Relaxed structures: Pd6PbSb

The Pb and Sb atoms of Pd6PbSb were arranged in different patterns on the sites that they share. All patterns used one cell of 24 atoms with 6 of these sites, and the atoms and the lattice relaxed.

Pd6PbSb (C2/m), P4/mmm order, relaxed in r2SCAN (VASP):
{"group": "C2/m", "cell": {"a": 8.123, "b": 8.12, "c": 4.03, "beta": 90.0}, "sites": [["Pb", "2c", 0, 0, 0.5], ["Pd", "4f", 0.25, 0.25, 0.5], ["Pd", "4g", 0, 0.2541, 0], ["Pd", "4i", 0.2458, 0.5, 0.9998], ["Sb", "2d", 0, 0.5, 0.5]]}

Pd6PbSb (C2/m), P4/mmm order, relaxed in PBEsol (VASP):
{"group": "C2/m", "cell": {"a": 8.043, "b": 8.042, "c": 3.994, "beta": 90.01}, "sites": [["Pb", "2c", 0, 0, 0.5], ["Pd", "4f", 0.25, 0.25, 0.5], ["Pd", "4g", 0, 0.2538, 0], ["Pd", "4i", 0.2461, 0.5, 0.9999], ["Sb", "2d", 0, 0.5, 0.5]]}

Pd6PbSb (C2/m), C2/m order, relaxed in PBEsol (VASP):
{"group": "C2/m", "cell": {"a": 11.345, "b": 8.026, "c": 8.974, "beta": 108.43}, "sites": [["Pb", "2c", 0, 0, 0.5], ["Pb", "4i", 0.1638, 0, 0.1666], ["Pd", "4e", 0.25, 0.25, 0], ["Pd", "4g", 0, 0.258, 0], ["Pd", "4i", 0.0835, 0.5, 0.8331], ["Pd", "4i", 0.0857, 0, 0.8334], ["Pd", "4i", 0.2488, 0.5, 0.4975], ["Pd", "8j", 0.0828, 0.2561, 0.3332], ["Pd", "8j", 0.1672, 0.2516, 0.6666], ["Sb", "2d", 0, 0.5, 0.5], ["Sb", "4i", 0.1685, 0.5, 0.1667]]}

Pd6PbSb (Cm), relaxed in PBEsol (VASP):
{"group": "Cm", "cell": {"a": 11.365, "b": 8.016, "c": 8.975, "beta": 108.53}, "sites": [["Pb", "2a", 0.1656, 0.5, 0.1675], ["Pb", "2a", 0.168, 0, 0.1673], ["Pb", "2a", 0.4996, 0, 0.4984], ["Pd", "2a", 0.0825, 0.5, 0.8321], ["Pd", "2a", 0.0828, 0, 0.8291], ["Pd", "2a", 0.2504, 0, 0.5062], ["Pd", "2a", 0.2526, 0.5, 0.506], ["Pd", "2a", 0.4158, 0, 0.1623], ["Pd", "2a", 0.4158, 0.5, 0.1642], ["Pd", "4b", 0.083, 0.2464, 0.3354], ["Pd", "4b", 0.1678, 0.248, 0.6685], ["Pd", "4b", 0.2504, 0.2501, 0.9963], ["Pd", "4b", 0.3347, 0.2535, 0.3354], ["Pd", "4b", 0.4166, 0.2526, 0.6683], ["Pd", "4b", 0.4975, 0.2516, 0.9962], ["Sb", "2a", 0.3325, 0.5, 0.8342], ["Sb", "2a", 0.3345, 0, 0.834], ["Sb", "2a", 0.4997, 0.5, 0.4984]]}
